Relaxed surfaces of Y3IrNi2Al3 (P-62m)

Miller indices refer to the conventional cell with roughly a = 7.1 Å, c = 3.8 Å. A slab's termination, or an adsorbate's site, needn't be the most stable one. Unless it was free, the lattice is the bulk crystal's, which may come from another functional.

A (11-21) slab (12 Al, 4 Ir, 8 Ni and 12 Y atoms), relaxed in r2SCAN with the first 18 atoms held:
36
Lattice="8.0303 0 0 -1.0921 7.9557 0 0 0 24.5326" pbc="T T F"
Al 3.294 3.777 10.269
Ir 4.989 5.721 10.335
Y 1.281 1.469 10.747
Al 6.334 0.24 11.024
Al -0.623 6.308 11.024
Y 6.271 3.31 11.439
Y 2.427 6.663 11.439
Ni 4.015 1.535 11.645
Ni 0.974 4.187 11.645
Al 5.242 6.011 12.888
Ir 0 0 12.954
Y 3.23 3.704 13.366
Al 2.417 0.587 13.642
Al 0.253 2.475 13.642
Y 5.468 0.942 14.058
Y 0.189 5.545 14.058
Ni 5.964 3.769 14.264
Ni 2.923 6.421 14.264
Al 1.313 1.506 7.762
Ir 2.931 3.361 7.922
Y 6.29 7.212 8.252
Al 5.383 3.995 8.384
Al 3.226 5.877 8.384
Y 4.328 1.116 8.831
Y 0.517 4.44 8.831
Ni 7.046 1.959 8.944
Ni 0.983 7.247 8.944
Al 0.259 0.297 15.559
Ir 1.997 2.29 15.551
Y 5.19 5.951 15.906
Al 4.376 2.825 16.261
Al 2.204 4.72 16.261
Ni 5.931 0.845 16.598
Y 7.497 3.125 16.617
Ni 0.03 5.99 16.598
Y 2.076 7.853 16.617

A (20-21) slab (15 Al, 5 Ir, 10 Ni and 15 Y atoms), relaxed in r2SCAN with the first 16 atoms held:
45
Lattice="6.9883 0 0 3.4942 9.961 0 0 0 26.5161" pbc="T T F"
Al 6.159 0.699 11.194
Y 4.044 3.142 11.255
Ir 6.988 3.142 11.255
Al 6.159 5.585 11.316
Y 8.461 7.833 11.633
Ni 3.494 0.345 11.656
Al 1.658 4.713 12.457
Y 1.472 1.593 13.281
Ni 3.494 9.081 13.258
Al 6.159 3.84 13.597
Y 4.044 6.284 13.659
Ir 6.988 6.284 13.659
Al 6.159 8.727 13.72
Y 4.967 1.014 14.037
Ni 3.494 3.487 14.059
Al 8.646 7.855 14.86
Al 5.08 8.222 7.924
Y 4.944 5.254 8.595
Ni 3.639 2.748 8.729
Al 9.582 7.495 8.783
Y 7.579 9.936 8.843
Al 6.119 2.303 8.945
Ir 3.549 9.867 8.963
Ni 6.982 7.18 9.144
Y 8.414 4.705 9.274
Al 1.667 1.589 9.961
Ni 3.474 5.913 10.798
Y 4.979 8.423 10.95
Y 8.461 4.687 15.607
Ni 6.999 2.236 15.755
Al 6.216 6.976 15.989
Y 4.065 9.379 16.044
Al 2.654 1.908 16.076
Ir 7.05 9.439 16.098
Y 4.998 4.141 16.472
Ni 3.482 6.592 16.593
Al 5.206 1.023 17.386
Ni 7.2 5.528 17.904
Y 8.512 7.911 18.062
Ir 3.399 2.674 18.265
Al 2.626 0.248 18.358
Y 7.589 2.627 18.491
Al 2.629 5.031 18.452
Ni 3.714 9.765 18.598
Y 5.06 7.153 18.724

A (10-11) slab (12 Al, 4 Ir, 8 Ni and 12 Y atoms), relaxed in r2SCAN with the first 14 atoms held:
36
Lattice="6.9883 0 0 3.4942 7.2302 0 0 0 28.2846" pbc="T T F"
Al 9.653 7.11 11.747
Ni 6.988 6.624 12.065
Y 4.044 2.164 12.617
Ir 6.988 2.164 12.617
Ni 3.494 4.935 13.169
Al 6.159 4.448 13.487
Y 1.472 0.03 14.012
Al 1.658 3.246 14.272
Y 8.461 6.463 14.533
Al 6.159 2.044 15.058
Ni 3.494 1.558 15.376
Y 4.044 4.329 15.928
Ir 6.988 4.329 15.928
Ni 3.494 7.099 16.48
Al 5.161 5.742 7.933
Y 1.214 2.218 8.049
Al 2.552 4.959 8.549
Ni 7.051 4.517 8.839
Ir 3.607 7.148 9.242
Y 4.099 0.079 9.328
Ni 3.415 2.786 9.781
Al 6.097 2.304 10.138
Y 4.982 5.102 10.835
Al 1.655 1.092 10.935
Y 8.432 4.274 11.287
Al 6.151 6.607 16.763
Y 1.468 2.199 17.264
Al 8.678 5.383 17.583
Y 5.002 1.328 17.85
Al 6.08 4.13 18.404
Ni 3.437 3.705 18.732
Ir 6.942 6.516 19.117
Y 4.135 6.395 19.184
Ni 7.214 2.101 19.597
Al 2.648 1.505 19.968
Y 8.304 4.311 20.409

A (30-31) slab (18 Al, 6 Ir, 12 Ni and 18 Y atoms), relaxed in r2SCAN with the first 21 atoms held:
54
Lattice="6.9883 0 0 3.4942 13.3216 0 0 0 26.0829" pbc="T T F"
Al 1.658 1.762 11.244
Ni 3.494 6.203 11.244
Ni 6.988 10.643 11.244
Y 8.461 8.207 11.668
Al 6.159 5.938 11.762
Y 4.044 3.524 12.143
Ir 6.988 3.524 12.143
Al 6.159 1.11 12.524
Y 4.967 12.163 12.618
Ni 3.494 0.846 13.041
Al 1.658 5.286 13.041
Ni 3.494 9.727 13.041
Y 8.461 11.731 13.465
Al 6.159 9.462 13.559
Y 4.044 7.048 13.94
Ir 6.988 7.048 13.94
Al 6.159 4.634 14.321
Y 1.472 2.365 14.415
Ni 3.494 4.37 14.839
Al 8.646 8.81 14.839
Ni 3.494 13.251 14.839
Al 5.055 7.93 7.962
Ni 7.094 12.395 7.97
Y 1.55 1.185 8.239
Al 9.561 12.074 8.304
Y 7.557 9.776 8.563
Ir 3.528 9.726 8.699
Al 2.576 7.364 8.93
Y 4.955 5.118 9.123
Ni 6.964 7.128 9.348
Al 5.183 11.543 9.328
Ni 3.476 2.637 9.663
Y 1.443 4.694 9.905
Al 6.073 2.355 9.978
Ir 0.068 0.004 10.274
Y 7.536 13.308 10.353
Al 9.672 10.883 10.791
Y 4.971 8.665 10.895
Y 4.964 1.939 15.284
Al 6.146 12.997 15.276
Y 4.027 10.574 15.73
Ir 7.038 10.568 15.805
Al 6.076 8.186 16.105
Y 8.487 5.923 16.171
Ni 3.509 7.908 16.45
Ni 7.156 3.556 16.47
Al 8.639 12.364 16.791
Y 5.02 5.339 16.98
Al 2.612 3.203 17.128
Ir 3.368 0.848 17.289
Y 0.542 0.829 17.513
Y 8.536 9.422 17.848
Al 6.03 11.814 17.782
Ni 3.578 11.543 18.109
